Relaxed point defects in Mg2CdZn2Te5 (I-4m2)

Each is one defect in a periodic cell, named by the atoms that it adds and removes. Nearby atoms may have rearranged, and its site needn't be the most stable one. Unless it was free, the lattice is the bulk crystal's, which may come from another functional.

Ag in place of one Zn atom (AgCd10Mg20Te50Zn19, atomic moments summing to 0.7 μB), relaxed in r2SCAN+rVV10:
100
Lattice="13.3368 -4.4456 0 -4.4456 -13.3368 0 2.2228 2.2228 -15.9224" pbc="T T T"
Cd 6.668 -11.113 -15.917
Te 6.67 -13.338 -14.205
Te 11.125 -13.339 -14.235
Te 2.222 -8.887 -14.232
Te 6.67 -8.885 -14.206
Te 11.121 -8.886 -14.21
Te 2.223 -4.436 -14.207
Te 6.672 -4.439 -14.209
Te 11.115 -4.446 -14.203
Te 2.222 0.001 -14.204
Te 6.677 -0.001 -14.2
Zn 8.902 -13.333 -12.764
Zn 0.006 -8.887 -12.764
Zn 4.439 -8.887 -12.761
Zn 8.893 -8.89 -12.754
Zn 4.45 -4.44 -12.754
Zn 8.891 -4.44 -12.751
Zn 4.449 0.006 -12.754
Zn 4.448 -13.334 -12.747
Zn 0.004 -4.444 -12.748
Zn 13.338 -4.44 -12.75
Te 8.9 -15.552 -11.281
Te -0.003 -11.108 -11.282
Te 4.445 -11.106 -11.283
Te 8.901 -11.113 -11.282
Te -0.001 -6.668 -11.279
Te 4.447 -6.664 -11.288
Te 8.894 -6.666 -11.284
Te 13.339 -6.665 -11.276
Te 4.444 -2.216 -11.279
Te 8.896 -2.221 -11.275
Mg -2.22 -11.107 -9.608
Mg 2.221 -11.108 -9.622
Mg 6.669 -11.106 -9.628
Mg 11.117 -11.12 -9.61
Mg 2.226 -6.66 -9.625
Mg 6.666 -6.665 -9.625
Mg 11.113 -6.669 -9.62
Mg 2.225 -2.207 -9.61
Mg 6.669 -2.223 -9.62
Mg 11.119 -2.218 -9.62
Te 2.221 -13.333 -7.965
Te 6.661 -13.325 -7.979
Te 2.233 -8.881 -7.972
Te 6.669 -8.885 -7.971
Te 11.114 -8.889 -7.965
Te 2.221 -4.438 -7.967
Te 6.667 -4.446 -7.966
Te 11.11 -4.445 -7.972
Te -2.224 -8.891 -7.943
Te 2.216 0.014 -7.941
Mg 0.003 -13.327 -6.284
Mg 4.448 -13.335 -6.305
Mg 8.872 -13.332 -6.296
Mg 0.014 -8.885 -6.297
Mg 4.451 -8.885 -6.305
Mg 8.89 -8.882 -6.308
Mg -0.001 -4.438 -6.308
Mg 4.444 -4.444 -6.306
Mg 8.889 -4.441 -6.305
Mg 13.319 -4.431 -6.286
Te 8.758 -15.54 -4.67
Te 0.131 -11.095 -4.655
Te 4.498 -11.111 -4.655
Te 8.901 -11.098 -4.65
Te 0.004 -6.656 -4.652
Te -0.009 -2.222 -4.651
Te 8.832 -2.218 -4.653
Te 4.439 -6.666 -4.644
Te 8.884 -6.664 -4.646
Te 4.43 -2.226 -4.644
Zn 6.596 -15.546 -3.19
Ag -2.226 -11.109 -3.234
Zn 2.296 -11.123 -3.176
Zn 6.69 -11.116 -3.166
Zn 11.122 -11.042 -3.189
Zn 2.216 -6.682 -3.169
Zn 6.662 -6.665 -3.17
Zn 11.11 -6.647 -3.178
Zn 2.21 -2.278 -3.18
Zn 6.644 -2.218 -3.166
Te -2.218 -13.434 -1.73
Te 2.228 -13.333 -1.71
Te 6.668 -13.338 -1.715
Te 2.231 -8.906 -1.719
Te 6.671 -8.889 -1.717
Te -2.21 -8.776 -1.738
Te 11.119 -8.846 -1.715
Te 2.224 -4.483 -1.715
Te 6.667 -4.442 -1.713
Te 11.111 -4.424 -1.724
Cd -0.023 -13.351 -0.022
Cd 8.908 -13.333 -0.026
Cd -0.012 -8.88 -0.027
Cd 4.449 -8.885 -0.001
Cd 8.896 -8.883 -0.006
Cd 0.004 -4.438 -0.007
Cd 4.441 -4.439 -0.002
Cd 8.891 -4.446 -0.001
Cd 0.018 -0.012 -0.032

Na in place of one Mg atom (Cd5Mg9NaTe25Zn10, charge +1), loosely relaxed in r2SCAN+rVV10:
50
Lattice="8.8912 4.4456 0 4.4456 -8.8912 0 2.2228 2.2228 -15.9224" pbc="T T T"
Cd 11.148 2.229 -15.907
Te 11.207 -4.354 -14.271
Te 6.774 0.001 -14.286
Te 11.174 4.542 -14.271
Te 6.68 -4.4 -14.183
Te 11.226 0.029 -14.135
Zn 8.972 3.934 -13.085
Zn 4.558 0.2 -12.882
Zn 8.964 -4.34 -12.841
Zn 8.949 -0.008 -12.773
Zn 13.414 0.299 -12.653
Te 4.689 2.368 -11.487
Te 9.002 -2.199 -11.296
Te 4.416 -1.908 -11.314
Te 9.013 2.163 -11.23
Te 13.631 -1.544 -10.666
Mg 6.677 -2.15 -9.787
Mg 6.715 2.152 -9.688
Na 2.791 1.619 -9.552
Mg 11.117 -2.168 -9.505
Mg 11.209 2.153 -9.516
Te 6.086 -4.611 -8.527
Te 11.039 -4.511 -8.026
Te 6.53 -0.052 -7.989
Te 10.844 -0.031 -7.857
Te 2.089 -0.321 -7.66
Mg 4.23 -4.465 -6.348
Mg 4.372 -0.125 -6.241
Mg 8.655 0.026 -6.233
Mg 8.728 4.387 -6.215
Mg 9.099 -4.528 -6.13
Te 4.431 -6.659 -4.68
Te 8.805 -2.253 -4.661
Te 4.47 -2.328 -4.598
Te 4.41 2.13 -4.617
Te 8.811 2.193 -4.554
Zn 6.625 -6.689 -3.162
Zn 2.205 -2.245 -3.177
Zn 11.096 -2.189 -3.246
Zn 6.645 -2.302 -3.097
Zn 6.627 2.172 -3.1
Te 11.112 -4.406 -1.794
Te 6.712 -4.506 -1.669
Te 6.681 -0.051 -1.677
Te 2.208 -0.016 -1.719
Te 11.107 -0.018 -1.733
Cd 13.286 -4.335 -0.056
Cd 4.445 -4.462 -0.042
Cd 8.983 -4.328 -0.026
Cd 4.432 0.03 -0.02

Na in place of one Mg atom (Cd10Mg19NaTe50Zn20, charge -1), relaxed in r2SCAN+rVV10:
100
Lattice="13.3368 -4.4456 0 -4.4456 -13.3368 0 2.2228 2.2228 -15.9224" pbc="T T T"
Cd 2.222 -11.121 -15.906
Cd 6.66 -11.108 -15.915
Cd 11.115 -11.126 -15.905
Cd 2.231 -6.663 -15.921
Cd 6.663 -6.67 -15.899
Cd 11.1 -6.683 -15.908
Cd 2.223 -2.216 -15.9
Cd 6.683 -2.231 -15.91
Cd 11.122 -2.227 -15.89
Cd 2.224 2.219 -15.898
Te 6.654 -13.325 -14.208
Te 11.115 -13.34 -14.194
Te 2.244 -8.884 -14.216
Te 6.676 -8.893 -14.188
Te 11.114 -8.901 -14.188
Te 11.098 -4.463 -14.202
Te 2.22 -4.449 -14.194
Te 6.659 -4.45 -14.186
Te 2.223 -0.001 -14.191
Te 6.684 -0.013 -14.208
Zn 8.876 -13.365 -12.738
Zn 4.446 -13.334 -12.731
Zn 0.021 -8.928 -12.739
Zn 4.448 -8.896 -12.735
Zn 8.895 -8.896 -12.72
Zn 0 -4.446 -12.718
Zn 4.438 -4.442 -12.723
Zn 8.887 -4.442 -12.729
Zn 13.322 -4.418 -12.731
Zn 4.461 0.03 -12.735
Te 8.832 -15.558 -11.323
Te 0.058 -11.117 -11.318
Te 4.476 -11.112 -11.259
Te 8.911 -11.122 -11.265
Te -0.003 -6.683 -11.273
Te 4.445 -6.675 -11.26
Te 8.894 -6.665 -11.255
Te 13.343 -6.661 -11.266
Te 4.428 -2.217 -11.268
Te 8.863 -2.221 -11.261
Mg 2.214 -11.13 -9.643
Mg 6.696 -11.128 -9.602
Mg 11.125 -11.102 -9.573
Mg 2.211 -6.72 -9.609
Mg 6.668 -6.669 -9.603
Mg 11.128 -6.627 -9.604
Mg 2.218 -2.252 -9.573
Mg 6.643 -2.214 -9.604
Mg 11.125 -2.212 -9.643
Na -2.226 -11.132 -9.497
Te 6.676 -8.894 -7.952
Te 11.121 -8.838 -7.954
Te 2.219 -4.513 -7.953
Te 2.223 -13.336 -7.944
Te 6.67 -13.346 -7.942
Te 2.225 -8.929 -7.943
Te 6.665 -4.444 -7.949
Te 11.116 -4.414 -7.943
Te 11.114 -13.192 -7.828
Te 2.225 -0.169 -7.821
Mg 0.002 -13.373 -6.27
Mg 4.446 -13.344 -6.301
Mg 8.895 -13.309 -6.271
Mg -0.002 -8.869 -6.274
Mg 4.447 -8.897 -6.302
Mg 8.904 -8.89 -6.299
Mg 13.341 -4.478 -6.27
Mg 0.001 -4.449 -6.292
Mg 4.437 -4.448 -6.298
Mg 8.895 -4.445 -6.299
Te 8.885 -15.562 -4.633
Te 0.001 -11.119 -4.635
Te 4.444 -11.119 -4.639
Te 8.874 -11.088 -4.608
Te 0.014 -6.653 -4.605
Te 4.449 -6.673 -4.638
Te 8.889 -6.668 -4.636
Te 4.463 -2.253 -4.602
Te -0.018 -2.247 -4.6
Te 8.891 -2.228 -4.631
Zn 6.672 -15.563 -3.16
Zn -2.224 -11.115 -3.169
Zn 2.217 -11.114 -3.169
Zn 6.659 -11.111 -3.154
Zn 11.112 -11.113 -3.159
Zn 2.23 -6.659 -3.153
Zn 6.668 -6.67 -3.164
Zn 2.222 -2.225 -3.156
Zn 11.104 -6.676 -3.145
Zn 6.677 -2.233 -3.147
Te -2.225 -13.336 -1.702
Te 2.22 -13.334 -1.71
Te 6.668 -13.337 -1.702
Te -2.223 -8.892 -1.704
Te 2.231 -8.89 -1.71
Te 6.655 -8.891 -1.701
Te 11.108 -8.899 -1.689
Te 6.684 -4.458 -1.699
Te 2.228 -4.446 -1.689
Te 11.114 -4.448 -1.697

As in place of one Te atom (AsCd5Mg10Te24Zn10, charge +1), relaxed in r2SCAN+rVV10:
50
Lattice="8.8912 4.4456 0 4.4456 -8.8912 0 2.2228 2.2228 -15.9224" pbc="T T T"
Cd 6.703 2.244 -15.821
Cd 14.995 -2.305 -15.551
As 7.445 -4.647 -14.873
Te 6.653 -0.085 -14.254
Te 11.016 -0.032 -14.261
Te 11.375 -4.415 -14.156
Te 11.142 4.324 -14.122
Zn 9.024 -4.537 -12.994
Zn 4.497 0.01 -12.756
Zn 8.814 -0.065 -12.741
Zn 9.004 4.366 -12.6
Zn 12.829 -0.044 -12.447
Te 8.875 -2.356 -11.391
Te 4.487 -2.245 -11.292
Te 4.475 2.239 -11.346
Te 13.375 -2.244 -11.21
Te 8.891 2.124 -11.219
Mg 6.756 -6.614 -9.621
Mg 6.728 -2.281 -9.636
Mg 11.05 -2.308 -9.635
Mg 6.64 2.205 -9.605
Mg 11.142 2.195 -9.606
Te 2.204 0.013 -8.023
Te 6.613 -0.043 -7.988
Te 11.125 -0.05 -8
Te 11.106 -4.483 -7.921
Te 6.699 -4.444 -7.929
Mg 8.869 0.034 -6.404
Mg 4.449 -4.466 -6.331
Mg 4.38 0.039 -6.34
Mg 8.922 4.505 -6.318
Mg 8.892 -4.456 -6.249
Te 4.413 -2.192 -4.68
Te 8.925 -2.153 -4.709
Te 8.857 2.244 -4.674
Te 4.474 -6.645 -4.611
Te 4.367 2.2 -4.588
Zn 2.189 -2.725 -3.467
Zn 6.704 -2.06 -3.292
Zn 11.117 -2.214 -3.205
Zn 6.618 2.218 -3.192
Zn 6.636 -6.431 -3.057
Te 11.06 -4.449 -1.783
Te 6.699 -4.162 -1.782
Te 6.597 0.048 -1.736
Te 11.131 -0.073 -1.631
Te 1.979 0.721 -1.029
Cd 4.572 -4.569 -0.005
Cd 8.86 -4.516 -0.039
Cd 8.812 -0.005 -0.039

As in place of one Te atom (AsCd5Mg10Te24Zn10, atomic moments summing to 0.5 μB), relaxed in r2SCAN+rVV10:
50
Lattice="8.8912 4.4456 0 4.4456 -8.8912 0 2.2228 2.2228 -15.9224" pbc="T T T"
Cd 6.671 -2.218 -15.919
Cd 11.123 -2.219 -15.917
Cd 2.233 2.218 -15.906
Cd 6.678 2.233 -15.908
Te 6.672 -4.445 -14.194
Te 11.118 -4.438 -14.176
Te 6.669 0.005 -14.191
Te 11.11 -0.003 -14.182
Te 11.117 4.434 -14.183
Zn 8.888 -4.419 -12.71
Zn 4.451 0.02 -12.713
Zn 8.883 0.004 -12.713
Zn 13.341 0.005 -12.715
Zn 8.902 4.467 -12.707
Te 4.47 -2.213 -11.26
Te 4.422 2.239 -11.26
Te 8.892 2.233 -11.251
Te 8.867 -2.208 -11.236
Te 13.352 -2.211 -11.236
Mg 11.109 -2.216 -9.6
Mg 6.646 2.222 -9.608
Mg 11.137 2.227 -9.603
Mg 6.681 -6.55 -9.508
Mg 6.657 -2.334 -9.502
As 6.664 -4.444 -8.053
Te 2.194 0.011 -7.956
Te 6.694 -0.005 -7.955
Te 10.979 -4.445 -7.936
Te 11.241 0.004 -7.933
Mg 8.643 -4.469 -6.344
Mg 4.694 -4.441 -6.346
Mg 4.443 -0.011 -6.316
Mg 8.945 -0.014 -6.322
Mg 8.829 4.438 -6.327
Te 4.468 -6.672 -4.663
Te 8.89 -2.247 -4.663
Te 4.431 2.216 -4.652
Te 8.889 2.212 -4.656
Te 4.474 -2.24 -4.649
Zn 6.673 -6.704 -3.165
Zn 2.235 -2.226 -3.208
Zn 6.685 -2.221 -3.17
Zn 11.131 -2.224 -3.207
Zn 6.664 2.235 -3.192
Te 6.675 -4.463 -1.71
Te 11.128 -4.443 -1.718
Te 2.231 -0.03 -1.704
Te 6.669 0.006 -1.716
Te 11.118 -0.009 -1.729
Cd 8.897 -0.002 0

As in place of one Te atom (AsCd5Mg10Te24Zn10, charge +3), relaxed in r2SCAN+rVV10:
50
Lattice="8.8912 4.4456 0 4.4456 -8.8912 0 2.2228 2.2228 -15.9224" pbc="T T T"
Te 10.35 -4.465 -14.453
As 7.658 -4.435 -14.512
Te 11.043 -0.038 -14.289
Te 11.17 4.53 -14.268
Te 6.645 -0.062 -14.243
Zn 8.847 -0.073 -12.802
Zn 4.459 -0.02 -12.771
Zn 12.83 -0.001 -12.456
Zn 9.351 4.416 -12.461
Zn 8.571 -4.52 -12.281
Te 4.449 -2.221 -11.28
Te 8.852 2.17 -11.316
Te 8.86 -2.179 -11.183
Te 13.342 -2.228 -11.243
Te 4.431 2.097 -11.138
Mg 11.091 2.225 -9.603
Mg 6.652 -6.65 -9.482
Mg 11.103 -2.269 -9.54
Mg 6.634 -2.211 -9.534
Mg 6.691 2.238 -9.533
Te 11.127 0.01 -7.977
Te 6.672 -4.41 -7.895
Te 11.114 -4.447 -7.894
Te 2.173 -0.022 -7.937
Te 6.654 0.014 -7.917
Mg 4.427 -4.423 -6.3
Mg 8.895 -4.38 -6.262
Mg 8.909 0.007 -6.346
Mg 4.406 0.052 -6.325
Mg 8.887 4.428 -6.257
Te 4.435 -6.641 -4.633
Te 4.423 -2.16 -4.649
Te 8.936 -2.141 -4.592
Te 8.886 2.192 -4.598
Te 4.505 2.267 -4.635
Zn 6.703 -6.666 -3.282
Zn 6.667 -2.081 -3.27
Zn 2.218 -2.368 -3.219
Zn 11.152 -2.239 -3.155
Zn 6.679 2.237 -3.155
Te 6.684 -4.356 -1.919
Te 2.216 -0.042 -1.874
Te 6.666 0.046 -1.654
Te 11.194 -4.424 -1.63
Te 11.218 -0.037 -1.617
Cd 8.83 -4.476 -0.151
Cd 4.365 -0.085 -0.093
Cd 4.577 -8.744 -0.014
Cd 4.652 -4.555 -0.018
Cd 8.929 0.018 -0.021

As in place of one Te atom (AsCd5Mg10Te24Zn10, charge +2, atomic moments summing to 0.6 μB), relaxed in r2SCAN+rVV10:
50
Lattice="8.8912 4.4456 0 4.4456 -8.8912 0 2.2228 2.2228 -15.9224" pbc="T T T"
Cd 11.095 -2.266 -15.901
Cd 15.088 -2.362 -15.77
Cd 6.788 2.18 -15.762
As 7.604 -4.634 -14.947
Te 6.653 -0.146 -14.228
Te 11.016 0.015 -14.249
Te 6.956 4.46 -14.159
Te 11.147 4.421 -14.102
Zn 9.083 -4.571 -12.951
Zn 8.825 -0.061 -12.715
Zn 4.504 0.033 -12.728
Zn 9.009 4.384 -12.57
Zn 12.799 -0.008 -12.402
Te 8.877 -2.37 -11.405
Te 4.479 -2.213 -11.276
Te 4.483 2.246 -11.322
Te 13.368 -2.222 -11.21
Te 8.899 2.133 -11.221
Mg 6.741 -6.595 -9.608
Mg 6.733 -2.267 -9.632
Mg 11.047 -2.298 -9.626
Mg 6.662 2.22 -9.588
Mg 11.137 2.197 -9.585
Te 2.199 0.024 -8.03
Te 6.619 -0.033 -7.993
Te 11.109 -0.048 -7.985
Te 11.098 -4.473 -7.919
Te 6.682 -4.427 -7.929
Mg 4.381 0.014 -6.362
Mg 8.855 0.015 -6.386
Mg 4.437 -4.466 -6.328
Mg 8.881 -4.47 -6.266
Mg 8.919 4.493 -6.338
Te 4.422 -2.196 -4.664
Te 8.88 -2.185 -4.687
Te 8.839 2.243 -4.674
Te 4.437 -6.66 -4.613
Te 4.347 2.18 -4.608
Zn 2.184 -2.737 -3.511
Zn 11.081 -2.219 -3.224
Zn 6.676 -2.092 -3.237
Zn 6.595 2.201 -3.226
Zn 6.608 -6.427 -3.127
Te 11.001 -4.451 -1.81
Te 6.691 -4.216 -1.731
Te 11.078 -0.076 -1.654
Te 6.606 0.051 -1.729
Te 2.073 0.724 -1.035
Cd 4.47 -4.576 -0.052
Cd 8.797 0.063 -0.004

As in place of one Te atom (AsCd10Mg20Te49Zn20, charge -1), relaxed in r2SCAN+rVV10:
100
Lattice="13.3368 -4.4456 0 -4.4456 -13.3368 0 2.2228 2.2228 -15.9224" pbc="T T T"
Cd 2.203 -11.089 -15.92
Cd 2.194 -6.686 -15.92
Cd 6.665 -6.682 -15.912
Cd 11.116 -6.689 -15.906
Cd 2.223 -2.208 -15.906
Cd 6.672 -2.211 -15.914
Cd 11.118 -15.353 -15.763
Cd 11.115 -11.322 -15.764
Te 6.712 -13.338 -14.189
As 11.116 -13.337 -14.182
Te 2.176 -8.886 -14.184
Te 6.663 -8.901 -14.2
Te 11.116 -8.92 -14.218
Te 2.217 -4.449 -14.204
Te 6.667 -4.446 -14.206
Te 11.122 -4.443 -14.21
Te 2.231 0.027 -14.221
Te 6.675 0.011 -14.203
Zn 9.094 -13.34 -12.888
Zn -0.206 -8.877 -12.875
Zn 4.475 -13.33 -12.768
Zn 4.416 -8.887 -12.765
Zn 8.899 -4.439 -12.753
Zn 8.906 -8.896 -12.748
Zn -0.016 -4.446 -12.736
Zn 4.439 -4.443 -12.745
Zn 13.359 -4.438 -12.749
Zn 4.437 0.01 -12.745
Te 8.906 -15.544 -11.3
Te -0.004 -11.093 -11.298
Te 4.447 -11.11 -11.275
Te 8.899 -11.129 -11.301
Te -0.008 -6.677 -11.287
Te 4.442 -6.668 -11.27
Te 8.888 -6.662 -11.272
Te 13.34 -6.663 -11.267
Te 4.453 -2.222 -11.267
Te 8.898 -2.216 -11.274
Mg -2.217 -11.115 -9.641
Mg 2.204 -11.107 -9.637
Mg 6.692 -11.116 -9.64
Mg 11.109 -11.107 -9.637
Mg 2.198 -6.67 -9.63
Mg 6.666 -6.668 -9.613
Mg 11.115 -6.668 -9.615
Mg 2.225 -2.22 -9.613
Mg 6.678 -2.217 -9.613
Mg 11.146 -2.219 -9.636
Te 2.225 -13.326 -7.959
Te 6.669 -13.335 -7.963
Te -2.223 -8.89 -7.965
Te 2.224 -8.89 -7.957
Te 6.669 -8.897 -7.962
Te 11.111 -8.892 -7.955
Te 2.218 -4.45 -7.957
Te 6.671 -4.442 -7.953
Te 11.119 -4.438 -7.961
Te 2.225 0.006 -7.957
Mg 0.001 -13.332 -6.3
Mg 4.45 -13.34 -6.3
Mg 8.895 -13.34 -6.301
Mg -0.004 -8.894 -6.301
Mg 4.447 -8.897 -6.302
Mg 8.89 -8.89 -6.299
Mg -0.003 -4.448 -6.297
Mg 4.441 -4.441 -6.3
Mg 8.899 -4.442 -6.298
Mg 13.341 -4.44 -6.298
Te 8.89 -15.559 -4.64
Te -0.005 -11.114 -4.638
Te 4.448 -11.117 -4.638
Te 8.891 -11.112 -4.642
Te -0.004 -6.672 -4.638
Te 4.443 -6.669 -4.644
Te 8.892 -6.668 -4.64
Te -0.003 -2.225 -4.644
Te 4.443 -2.22 -4.639
Te 8.892 -2.223 -4.636
Zn 2.219 -11.118 -3.162
Zn 2.219 -6.671 -3.16
Zn 6.667 -6.665 -3.162
Zn 2.217 -2.209 -3.153
Zn 6.667 -2.221 -3.16
Zn 6.669 -15.559 -3.143
Zn -2.225 -11.116 -3.141
Zn 6.672 -11.13 -3.148
Zn 11.11 -11.132 -3.15
Zn 11.116 -6.654 -3.149
Te -2.262 -13.34 -1.688
Te 2.224 -13.338 -1.701
Te 6.711 -13.338 -1.686
Te -2.267 -8.894 -1.687
Te 2.216 -8.894 -1.705
Te 6.667 -8.889 -1.71
Te 11.115 -8.894 -1.716
Te 2.224 -4.447 -1.711
Te 6.678 -4.445 -1.704
Te 11.162 -4.444 -1.69
Cd 4.469 -13.358 0.001
Cd 8.926 -4.428 0.002
